Relaxed surfaces of TeNi2Cu2O6 (C2/m)

Miller indices refer to the conventional cell with roughly a = 5.2 Å, b = 9.0 Å, c = 6.0 Å, beta = 105.8°. A slab's termination, or an adsorbate's site, needn't be the most stable one. Unless it was free, the lattice is the bulk crystal's, which may come from another functional.

A (001) slab (16 Cu, 16 Ni, 48 O and 8 Te atoms), relaxed in r2SCAN+U:
88
Lattice="-5.2098 9.1006 0 -5.3436 -9.1006 0 0 0 25.7931" pbc="T T F"
Cu -8.332 2.377 6.648
Cu -3.054 2.377 6.645
Cu -6.034 -1.549 6.665
Cu -5.965 7.551 6.664
O -6.851 -6.232 7.692
O -4.211 -4.587 7.748
O -6.973 -3.035 7.706
O -9.539 -1.697 7.742
O -4.262 -1.697 7.742
O -6.867 0.004 7.695
O -1.59 0.003 7.695
O -9.626 1.409 7.673
O -4.348 1.413 7.676
O -6.785 2.87 7.693
O -4.145 4.514 7.749
O -6.906 6.066 7.707
Te -6.052 -7.694 8.707
Ni -6.036 -4.605 8.72
Te -8.645 -3.144 8.688
Te -3.368 -3.143 8.687
Ni -8.679 -0.086 8.742
Ni -3.401 -0.085 8.742
Te -5.985 1.408 8.708
Ni -5.97 4.497 8.721
Ni -6.009 -1.583 9.049
Ni -8.62 3.04 8.973
Ni -3.345 3.039 8.972
Ni -5.942 7.518 9.049
O -5.265 -6.227 9.805
O -7.791 -4.471 9.783
O -5.022 -3.151 9.828
O -7.88 -1.654 9.808
O -2.604 -1.653 9.808
O -10.444 0.069 9.803
O -5.167 0.069 9.804
O -7.659 1.434 9.796
O -2.383 1.434 9.795
O -5.199 2.874 9.807
O -7.724 4.63 9.784
O -4.955 5.951 9.829
Cu -4.981 -3.294 11.649
Cu -7.978 -1.732 11.635
Cu -2.701 -1.732 11.635
Cu -7.626 1.298 11.639
Cu -2.349 1.298 11.639
Cu -4.915 5.809 11.65
Cu -5.336 -6.323 11.651
Cu -5.268 2.776 11.652
O -5.301 -6.46 13.494
O -5.08 -3.37 13.476
O -7.938 -1.874 13.456
O -2.661 -1.874 13.455
O -5.169 -0.55 13.505
O -7.696 1.203 13.485
O -2.42 1.203 13.485
O -5.233 2.64 13.496
O -7.724 4.007 13.483
O -2.448 4.008 13.483
O -5.013 5.73 13.476
O -5.102 8.549 13.505
Ni -6.95 -3.44 14.236
Ni -6.883 5.66 14.237
Ni -9.549 1.037 14.323
Ni -4.272 1.036 14.325
Ni -4.282 -4.938 14.543
Ni -4.214 4.163 14.544
Te -4.314 -1.881 14.597
Ni -6.924 -0.42 14.568
Ni -1.647 -0.421 14.567
Te -6.909 2.669 14.58
Te -1.632 2.67 14.58
Te -4.248 7.22 14.598
O -3.421 -3.328 15.542
O -8.748 -0.441 15.538
O -3.47 -0.442 15.538
O -3.354 5.773 15.543
O -6.092 -5.028 15.594
O -5.987 -1.992 15.578
O -6.113 1.209 15.6
O -0.835 1.209 15.599
O -8.545 2.67 15.615
O -3.266 2.673 15.616
O -6.025 4.072 15.594
O -5.921 7.109 15.578
Cu -4.642 -7.373 16.643
Cu -6.929 -3.476 16.621
Cu -4.58 1.739 16.642
Cu -6.862 5.625 16.621

A (001) slab with H2O added as an adsorbate (16 Cu, 2 H, 16 Ni, 49 O and 8 Te atoms), relaxed in r2SCAN+U with the first 28 atoms held:
91
Lattice="-5.2098 9.1006 0 -5.3436 -9.1006 0 0 0 25.7931" pbc="T T F"
Cu -8.332 2.377 6.648
Cu -3.054 2.377 6.645
Cu -6.034 -1.549 6.665
Cu -5.965 7.551 6.664
O -6.851 -6.232 7.692
O -4.211 -4.587 7.748
O -6.973 -3.035 7.706
O -9.539 -1.697 7.742
O -4.262 -1.697 7.742
O -6.867 0.004 7.695
O -1.59 0.003 7.695
O -9.626 1.409 7.673
O -4.348 1.413 7.676
O -6.785 2.87 7.693
O -4.145 4.514 7.749
O -6.906 6.066 7.707
Te -6.052 -7.694 8.707
Ni -6.036 -4.605 8.72
Te -8.645 -3.144 8.688
Te -3.368 -3.143 8.687
Ni -8.679 -0.086 8.742
Ni -3.401 -0.085 8.742
Te -5.985 1.408 8.708
Ni -5.97 4.497 8.721
Ni -6.009 -1.583 9.049
Ni -8.62 3.04 8.973
Ni -3.345 3.039 8.972
Ni -5.942 7.518 9.049
O -5.265 -6.228 9.808
O -7.79 -4.471 9.785
O -5.022 -3.15 9.837
O -7.878 -1.65 9.796
O -2.602 -1.655 9.809
O -10.444 0.068 9.803
O -5.168 0.069 9.804
O -7.662 1.434 9.787
O -2.382 1.435 9.799
O -5.198 2.875 9.801
O -7.724 4.63 9.784
O -4.955 5.953 9.834
Cu -2.641 -1.758 11.635
Cu -7.947 -1.71 11.614
Cu -7.618 1.327 11.626
Cu -2.345 1.331 11.647
Cu -5.231 2.785 11.645
Cu -5.315 -6.324 11.657
Cu -5.012 -3.268 11.666
Cu -4.948 5.86 11.661
O -7.893 -1.806 13.427
O -5.256 -6.427 13.507
O -5.109 -3.327 13.505
O -2.588 -1.865 13.459
O -5.092 -0.507 13.512
O -7.657 1.247 13.46
O -2.402 1.249 13.497
O -5.162 2.69 13.483
O -7.638 4.057 13.512
O -5.023 5.808 13.492
O -5.06 8.623 13.51
O -7.663 -5.016 13.579
Ni -6.979 -3.31 14.323
Ni -9.478 1.092 14.394
Ni -4.251 1.106 14.435
Ni -6.865 5.688 14.396
Ni -4.203 -4.926 14.526
Ni -6.864 -0.351 14.547
Ni -4.164 4.222 14.516
Te -4.241 -1.853 14.559
Ni -1.6 -0.387 14.566
Te -6.831 2.677 14.576
Te -1.57 2.667 14.597
Te -4.193 7.292 14.572
O -8.675 -3.257 15.489
O -3.413 -3.3 15.511
O -8.664 -0.401 15.518
O -6.001 1.238 15.533
O -3.396 -0.451 15.562
O -0.803 1.189 15.592
O -8.48 2.661 15.588
O -3.237 2.716 15.595
O -5.932 4.074 15.595
O -5.819 7.223 15.642
O -5.858 -1.854 15.674
O -5.882 -5.329 15.844
Cu -5.97 -3.582 16.434
Cu -4.737 -7.062 16.691
Cu -5.878 5.624 16.699
Cu -3.827 1.678 16.982
H -4.222 -0.429 17.346
H -5.541 0.28 17.636
O -4.623 0.233 17.952

A (001) slab with H2O added as an adsorbate (16 Cu, 2 H, 16 Ni, 49 O and 8 Te atoms), relaxed in r2SCAN+U with the first 28 atoms held:
91
Lattice="-5.2098 9.1006 0 -5.3436 -9.1006 0 0 0 25.7931" pbc="T T F"
Cu -8.332 2.377 6.648
Cu -3.054 2.377 6.645
Cu -6.034 -1.549 6.665
Cu -5.965 7.551 6.664
O -6.851 -6.232 7.692
O -4.211 -4.587 7.748
O -6.973 -3.035 7.706
O -9.539 -1.697 7.742
O -4.262 -1.697 7.742
O -6.867 0.004 7.695
O -1.59 0.003 7.695
O -9.626 1.409 7.673
O -4.348 1.413 7.676
O -6.785 2.87 7.693
O -4.145 4.514 7.749
O -6.906 6.066 7.707
Te -6.052 -7.694 8.707
Ni -6.036 -4.605 8.72
Te -8.645 -3.144 8.688
Te -3.368 -3.143 8.687
Ni -8.679 -0.086 8.742
Ni -3.401 -0.085 8.742
Te -5.985 1.408 8.708
Ni -5.97 4.497 8.721
Ni -6.009 -1.583 9.049
Ni -8.62 3.04 8.973
Ni -3.345 3.039 8.972
Ni -5.942 7.518 9.049
O -5.265 -6.227 9.803
O -7.791 -4.473 9.783
O -5.024 -3.15 9.83
O -7.878 -1.662 9.822
O -2.603 -1.656 9.814
O -10.444 0.069 9.803
O -5.167 0.072 9.805
O -7.661 1.435 9.792
O -2.384 1.433 9.786
O -5.2 2.882 9.79
O -7.724 4.629 9.784
O -4.955 5.951 9.839
Cu -5.322 -6.313 11.649
Cu -2.66 -1.74 11.646
Cu -7.626 1.334 11.634
Cu -2.317 1.314 11.621
Cu -5.294 2.831 11.622
Cu -5.02 -3.273 11.655
Cu -7.933 -1.801 11.655
Cu -4.952 5.841 11.67
O -5.239 2.711 13.449
O -5.289 -6.425 13.491
O -5.099 -3.333 13.483
O -7.903 -1.913 13.492
O -2.609 -1.84 13.476
O -5.12 -0.525 13.452
O -7.685 1.237 13.475
O -2.387 1.244 13.455
O -2.43 4.1 13.524
O -5.047 5.797 13.512
O -5.084 8.625 13.476
O -7.694 4.058 13.55
Ni -4.265 1.113 14.22
Ni -9.521 1.101 14.34
Ni -6.915 5.7 14.416
Ni -6.897 -3.43 14.468
Ni -6.875 -0.384 14.537
Ni -4.218 4.169 14.513
Te -4.235 7.297 14.54
Ni -4.273 -4.904 14.557
Te -4.289 -1.857 14.56
Ni -1.633 -0.351 14.56
Te -6.881 2.682 14.598
Te -1.627 2.722 14.575
O -3.435 -3.275 15.522
O -8.701 -0.416 15.51
O -3.452 -0.399 15.54
O -5.998 1.226 15.526
O -6.087 -5.009 15.592
O -5.924 -1.914 15.579
O -0.839 1.255 15.598
O -3.296 2.635 15.555
O -8.526 2.662 15.626
O -5.968 4.063 15.617
O -3.495 5.792 15.591
O -5.855 7.248 15.623
Cu -4.221 1.172 16.612
Cu -4.682 -7.278 16.656
Cu -5.853 5.641 16.693
Cu -7.703 -3.2 17.009
H -5.721 -2.457 17.224
H -5.621 -3.86 17.845
O -6.073 -3.013 17.977

A (001) slab with H2O added as an adsorbate (16 Cu, 2 H, 16 Ni, 49 O and 8 Te atoms), relaxed in r2SCAN+U with the first 28 atoms held:
91
Lattice="-5.2098 9.1006 0 -5.3436 -9.1006 0 0 0 25.7931" pbc="T T F"
Cu -8.332 2.377 6.648
Cu -3.054 2.377 6.645
Cu -6.034 -1.549 6.665
Cu -5.965 7.551 6.664
O -6.851 -6.232 7.692
O -4.211 -4.587 7.748
O -6.973 -3.035 7.706
O -9.539 -1.697 7.742
O -4.262 -1.697 7.742
O -6.867 0.004 7.695
O -1.59 0.003 7.695
O -9.626 1.409 7.673
O -4.348 1.413 7.676
O -6.785 2.87 7.693
O -4.145 4.514 7.749
O -6.906 6.066 7.707
Te -6.052 -7.694 8.707
Ni -6.036 -4.605 8.72
Te -8.645 -3.144 8.688
Te -3.368 -3.143 8.687
Ni -8.679 -0.086 8.742
Ni -3.401 -0.085 8.742
Te -5.985 1.408 8.708
Ni -5.97 4.497 8.721
Ni -6.009 -1.583 9.049
Ni -8.62 3.04 8.973
Ni -3.345 3.039 8.972
Ni -5.942 7.518 9.049
O -5.265 -6.229 9.81
O -7.79 -4.47 9.785
O -5.021 -3.15 9.838
O -7.878 -1.65 9.794
O -2.602 -1.655 9.808
O -10.444 0.068 9.803
O -5.168 0.069 9.804
O -7.662 1.435 9.787
O -2.382 1.435 9.799
O -5.198 2.875 9.802
O -7.724 4.63 9.784
O -4.955 5.952 9.834
Cu -2.638 -1.766 11.634
Cu -7.943 -1.719 11.611
Cu -7.614 1.319 11.625
Cu -2.341 1.325 11.647
Cu -5.225 2.779 11.647
Cu -5.312 -6.325 11.66
Cu -5.007 -3.283 11.667
Cu -4.944 5.844 11.661
O -7.885 -1.823 13.423
O -5.247 -6.437 13.513
O -5.1 -3.345 13.507
O -2.58 -1.884 13.456
O -5.085 -0.526 13.51
O -7.65 1.229 13.459
O -2.392 1.236 13.496
O -5.154 2.673 13.485
O -7.631 4.039 13.511
O -5.013 5.786 13.492
O -5.049 8.605 13.507
O -7.652 -5.034 13.592
Ni -6.97 -3.323 14.321
Ni -9.472 1.075 14.402
Ni -4.243 1.087 14.431
Ni -6.856 5.67 14.392
Ni -4.194 -4.941 14.529
Ni -6.858 -0.371 14.543
Ni -4.154 4.202 14.525
Te -4.23 -1.868 14.56
Ni -1.59 -0.404 14.561
Te -1.559 2.644 14.605
Te -6.825 2.658 14.576
Te -4.185 7.274 14.569
O -8.667 -3.273 15.487
O -3.401 -3.316 15.51
O -8.655 -0.421 15.516
O -5.996 1.214 15.531
O -3.386 -0.465 15.558
O -0.779 1.164 15.585
O -8.475 2.638 15.586
O -3.226 2.689 15.603
O -5.924 4.05 15.599
O -5.811 7.204 15.637
O -5.845 -1.873 15.678
O -5.876 -5.365 15.877
Cu -5.954 -3.609 16.418
Cu -4.741 -7.047 16.713
Cu -5.87 5.605 16.694
Cu -3.83 1.646 16.982
H -4.315 -0.462 17.404
H -5.603 0.334 17.531
O -4.722 0.249 17.939

A (001) slab with NH3 added as an adsorbate (16 Cu, 3 H, 1 N, 16 Ni, 48 O and 8 Te atoms), relaxed in r2SCAN+U with the first 28 atoms held:
92
Lattice="-5.2098 9.1006 0 -5.3436 -9.1006 0 0 0 25.7931" pbc="T T F"
Cu -8.332 2.377 6.648
Cu -3.054 2.377 6.645
Cu -6.034 -1.549 6.665
Cu -5.965 7.551 6.664
O -6.851 -6.232 7.692
O -4.211 -4.587 7.748
O -6.973 -3.035 7.706
O -9.539 -1.697 7.742
O -4.262 -1.697 7.742
O -6.867 0.004 7.695
O -1.59 0.003 7.695
O -9.626 1.409 7.673
O -4.348 1.413 7.676
O -6.785 2.87 7.693
O -4.145 4.514 7.749
O -6.906 6.066 7.707
Te -6.052 -7.694 8.707
Ni -6.036 -4.605 8.72
Te -8.645 -3.144 8.688
Te -3.368 -3.143 8.687
Ni -8.679 -0.086 8.742
Ni -3.401 -0.085 8.742
Te -5.985 1.408 8.708
Ni -5.97 4.497 8.721
Ni -6.009 -1.583 9.049
Ni -8.62 3.04 8.973
Ni -3.345 3.039 8.972
Ni -5.942 7.518 9.049
O -5.265 -6.223 9.797
O -7.791 -4.472 9.784
O -5.022 -3.149 9.837
O -7.879 -1.655 9.812
O -2.602 -1.659 9.817
O -10.445 0.07 9.805
O -5.167 0.07 9.804
O -7.658 1.433 9.801
O -2.386 1.435 9.78
O -5.198 2.877 9.798
O -7.724 4.629 9.783
O -4.956 5.952 9.835
Cu -5.309 -6.294 11.638
Cu -2.644 -1.787 11.648
Cu -7.936 -1.748 11.641
Cu -2.327 1.319 11.61
Cu -5.256 2.762 11.634
Cu -5.005 -3.27 11.667
Cu -7.629 1.309 11.651
Cu -4.947 5.83 11.661
O -2.368 1.209 13.435
O -5.252 -6.41 13.474
O -5.096 -3.331 13.504
O -7.871 -1.872 13.47
O -2.59 -1.903 13.478
O -5.12 -0.538 13.483
O -7.694 1.222 13.506
O -5.208 2.62 13.469
O -7.702 4.048 13.508
O -2.39 4.006 13.517
O -5.023 5.745 13.493
O -5.002 8.545 13.521
Ni -6.955 -3.45 14.342
Ni -4.199 1.049 14.255
Ni -9.57 1.096 14.344
Ni -6.862 5.645 14.447
Ni -4.257 -4.917 14.548
Ni -6.864 -0.399 14.548
Ni -1.581 -0.391 14.532
Ni -4.176 4.144 14.537
Te -4.248 -1.859 14.577
Te -1.573 2.644 14.587
Te -6.87 2.703 14.566
Te -4.184 7.183 14.58
O -3.404 -0.403 15.501
O -0.711 1.203 15.492
O -3.323 5.753 15.506
O -6.03 -5.064 15.615
O -3.437 -3.297 15.557
O -8.643 -0.528 15.606
O -6.144 1.225 15.632
O -3.226 2.614 15.593
O -5.971 4.074 15.551
O -5.847 7.179 15.603
O -5.878 -1.854 15.651
O -8.48 2.723 15.669
Cu -6.119 -3.466 16.635
Cu -8.659 1.081 16.614
Cu -4.514 1.588 16.581
Cu -6.394 6.145 17.022
H -2.971 -4.265 17.764
H -6.792 4.004 17.956
N -7.24 4.896 18.153
H -7.299 5.028 19.154

A (001) slab with NH3 added as an adsorbate (16 Cu, 3 H, 1 N, 16 Ni, 48 O and 8 Te atoms), relaxed in r2SCAN+U with the first 28 atoms held:
92
Lattice="-5.2098 9.1006 0 -5.3436 -9.1006 0 0 0 25.7931" pbc="T T F"
Cu -8.332 2.377 6.648
Cu -3.054 2.377 6.645
Cu -6.034 -1.549 6.665
Cu -5.965 7.551 6.664
O -6.851 -6.232 7.692
O -4.211 -4.587 7.748
O -6.973 -3.035 7.706
O -9.539 -1.697 7.742
O -4.262 -1.697 7.742
O -6.867 0.004 7.695
O -1.59 0.003 7.695
O -9.626 1.409 7.673
O -4.348 1.413 7.676
O -6.785 2.87 7.693
O -4.145 4.514 7.749
O -6.906 6.066 7.707
Te -6.052 -7.694 8.707
Ni -6.036 -4.605 8.72
Te -8.645 -3.144 8.688
Te -3.368 -3.143 8.687
Ni -8.679 -0.086 8.742
Ni -3.401 -0.085 8.742
Te -5.985 1.408 8.708
Ni -5.97 4.497 8.721
Ni -6.009 -1.583 9.049
Ni -8.62 3.04 8.973
Ni -3.345 3.039 8.972
Ni -5.942 7.518 9.049
O -5.265 -6.224 9.798
O -7.791 -4.474 9.783
O -5.025 -3.149 9.834
O -7.878 -1.661 9.821
O -2.602 -1.659 9.821
O -10.444 0.07 9.804
O -5.166 0.071 9.803
O -7.662 1.434 9.789
O -2.383 1.433 9.792
O -5.198 2.879 9.791
O -7.725 4.629 9.783
O -4.958 5.952 9.829
Cu -5.33 -6.279 11.639
Cu -7.634 1.345 11.63
Cu -2.342 1.32 11.631
Cu -5.255 2.811 11.625
Cu -5.028 -3.235 11.662
Cu -7.908 -1.767 11.658
Cu -2.633 -1.758 11.658
Cu -4.947 5.889 11.655
O -5.287 -6.34 13.483
O -5.091 -3.277 13.497
O -7.864 -1.841 13.495
O -2.588 -1.834 13.495
O -5.118 -0.442 13.482
O -7.688 1.289 13.465
O -2.401 1.269 13.476
O -5.19 2.733 13.455
O -7.62 4.133 13.486
O -2.386 4.159 13.533
O -5.017 5.864 13.481
O -5.066 8.705 13.536
Ni -4.18 -4.853 14.369
Ni -4.274 1.155 14.413
Te -4.27 -1.769 14.546
Ni -9.508 1.172 14.469
Te -1.632 2.732 14.526
Ni -4.199 4.259 14.459
Ni -6.832 5.741 14.49
Ni -6.934 -3.342 14.554
Te -9.539 -1.751 14.561
Ni -6.874 -0.328 14.566
Ni -1.591 -0.334 14.612
Te -6.85 2.726 14.554
O -8.671 -0.364 15.535
O -3.415 -0.372 15.542
O -6.028 1.299 15.526
O -8.545 2.717 15.527
O -3.308 2.713 15.526
O -6.103 -7.708 15.606
O -3.425 -3.227 15.565
O -5.857 -1.918 15.631
O -5.991 4.153 15.572
O -3.416 5.875 15.579
O -5.815 7.201 15.626
O -6.229 -4.981 15.709
Cu -4.948 -3.866 16.611
Cu -4.892 -6.32 16.69
Cu -5.109 5.493 16.697
Cu -3.894 1.759 16.986
H -5.707 0.504 17.795
H -4.331 -0.363 17.891
N -4.747 0.532 18.138
H -4.754 0.631 19.145

A (001) slab with NH3 added as an adsorbate (16 Cu, 3 H, 1 N, 16 Ni, 48 O and 8 Te atoms), relaxed in r2SCAN+U with the first 28 atoms held:
92
Lattice="-5.2098 9.1006 0 -5.3436 -9.1006 0 0 0 25.7931" pbc="T T F"
Cu -8.332 2.377 6.648
Cu -3.054 2.377 6.645
Cu -6.034 -1.549 6.665
Cu -5.965 7.551 6.664
O -6.851 -6.232 7.692
O -4.211 -4.587 7.748
O -6.973 -3.035 7.706
O -9.539 -1.697 7.742
O -4.262 -1.697 7.742
O -6.867 0.004 7.695
O -1.59 0.003 7.695
O -9.626 1.409 7.673
O -4.348 1.413 7.676
O -6.785 2.87 7.693
O -4.145 4.514 7.749
O -6.906 6.066 7.707
Te -6.052 -7.694 8.707
Ni -6.036 -4.605 8.72
Te -8.645 -3.144 8.688
Te -3.368 -3.143 8.687
Ni -8.679 -0.086 8.742
Ni -3.401 -0.085 8.742
Te -5.985 1.408 8.708
Ni -5.97 4.497 8.721
Ni -6.009 -1.583 9.049
Ni -8.62 3.04 8.973
Ni -3.345 3.039 8.972
Ni -5.942 7.518 9.049
O -5.265 -6.23 9.813
O -7.79 -4.471 9.785
O -5.02 -3.149 9.842
O -7.878 -1.65 9.796
O -2.602 -1.655 9.808
O -10.444 0.068 9.803
O -5.168 0.07 9.804
O -7.662 1.435 9.786
O -2.383 1.434 9.796
O -5.198 2.876 9.8
O -7.724 4.63 9.784
O -4.954 5.953 9.836
Cu -2.646 -1.772 11.632
Cu -7.946 -1.72 11.613
Cu -7.623 1.314 11.623
Cu -2.338 1.327 11.64
Cu -5.232 2.789 11.642
Cu -5.32 -6.323 11.666
Cu -5.012 -3.279 11.675
Cu -4.946 5.838 11.664
O -7.893 -1.828 13.426
O -5.262 -6.436 13.522
O -5.11 -3.344 13.518
O -2.59 -1.896 13.453
O -5.105 -0.54 13.51
O -7.666 1.224 13.456
O -2.392 1.231 13.485
O -5.167 2.679 13.477
O -7.647 4.034 13.513
O -5.02 5.778 13.496
O -5.054 8.595 13.5
O -2.328 4.054 13.607
Ni -6.985 -3.332 14.313
Ni -9.484 1.068 14.392
Ni -4.253 1.083 14.413
Ni -6.869 5.664 14.385
Ni -4.207 -4.941 14.534
Ni -1.597 -0.411 14.545
Ni -4.167 4.188 14.536
Te -4.234 -1.86 14.574
Ni -6.867 -0.373 14.55
Te -1.577 2.63 14.614
Te -6.835 2.651 14.572
Te -4.193 7.267 14.57
O -8.674 -3.279 15.492
O -3.406 -3.316 15.517
O -8.667 -0.424 15.517
O -3.38 -0.444 15.532
O -6 1.214 15.516
O -0.787 1.149 15.584
O -8.481 2.642 15.59
O -3.253 2.635 15.602
O -5.935 4.039 15.601
O -5.818 7.206 15.642
O -5.84 -1.864 15.712
O -5.902 -5.383 15.898
Cu -5.951 -3.617 16.394
Cu -4.739 -7.074 16.693
Cu -5.884 5.6 16.674
Cu -3.855 1.568 16.992
H -5.246 -0.232 17.496
N -4.705 0.337 18.151
H -4.056 -0.281 18.625
H -5.349 0.713 18.838

A (001) slab (16 Cu, 16 Ni, 48 O and 8 Te atoms), relaxed in r2SCAN+U with the first 28 atoms held:
88
Lattice="-5.2098 9.1006 0 -5.3436 -9.1006 0 0 0 25.7931" pbc="T T F"
Cu -8.332 2.377 6.648
Cu -3.054 2.377 6.645
Cu -6.034 -1.549 6.665
Cu -5.965 7.551 6.664
O -6.851 -6.232 7.692
O -4.211 -4.587 7.748
O -6.973 -3.035 7.706
O -9.539 -1.697 7.742
O -4.262 -1.697 7.742
O -6.867 0.004 7.695
O -1.59 0.003 7.695
O -9.626 1.409 7.673
O -4.348 1.413 7.676
O -6.785 2.87 7.693
O -4.145 4.514 7.749
O -6.906 6.066 7.707
Te -6.052 -7.694 8.707
Ni -6.036 -4.605 8.72
Te -8.645 -3.144 8.688
Te -3.368 -3.143 8.687
Ni -8.679 -0.086 8.742
Ni -3.401 -0.085 8.742
Te -5.985 1.408 8.708
Ni -5.97 4.497 8.721
Ni -6.009 -1.583 9.049
Ni -8.62 3.04 8.973
Ni -3.345 3.039 8.972
Ni -5.942 7.518 9.049
O -5.266 -6.231 9.817
O -7.79 -4.471 9.784
O -5.02 -3.15 9.84
O -2.602 -1.656 9.812
O -7.878 -1.65 9.795
O -10.445 0.068 9.803
O -5.167 0.071 9.804
O -7.659 1.435 9.793
O -2.383 1.434 9.787
O -5.198 2.881 9.792
O -7.724 4.63 9.783
O -4.953 5.953 9.838
Cu -2.644 -1.763 11.64
Cu -7.941 -1.72 11.613
Cu -7.606 1.321 11.635
Cu -2.299 1.319 11.622
Cu -5.254 2.824 11.628
Cu -5.31 -6.32 11.675
Cu -5 -3.285 11.671
Cu -4.941 5.839 11.668
O -7.882 -1.825 13.425
O -5.252 -6.428 13.533
O -5.088 -3.35 13.513
O -2.584 -1.873 13.468
O -5.096 -0.55 13.482
O -7.638 1.231 13.474
O -2.348 1.22 13.456
O -5.173 2.705 13.457
O -7.64 4.048 13.53
O -5.008 5.777 13.501
O -5.039 8.597 13.502
O -7.654 -5.037 13.606
Ni -4.224 1.098 14.237
Ni -6.965 -3.326 14.322
Ni -9.474 1.075 14.403
Ni -6.855 5.68 14.395
Ni -4.203 -4.941 14.55
Ni -1.578 -0.402 14.549
Ni -4.144 4.184 14.546
Te -4.238 -1.866 14.573
Ni -6.855 -0.376 14.553
Te -1.579 2.634 14.63
Te -6.826 2.67 14.587
Te -4.178 7.268 14.573
O -8.661 -3.275 15.498
O -3.398 -3.304 15.526
O -8.653 -0.421 15.517
O -3.393 -0.421 15.543
O -5.949 1.213 15.527
O -0.766 1.148 15.58
O -8.469 2.636 15.605
O -3.259 2.583 15.576
O -5.914 4.049 15.613
O -5.812 7.208 15.636
O -5.862 -1.884 15.659
O -5.894 -5.382 15.913
Cu -5.959 -3.615 16.422
Cu -4.215 1.121 16.636
Cu -4.738 -7.062 16.717
Cu -5.896 5.616 16.695
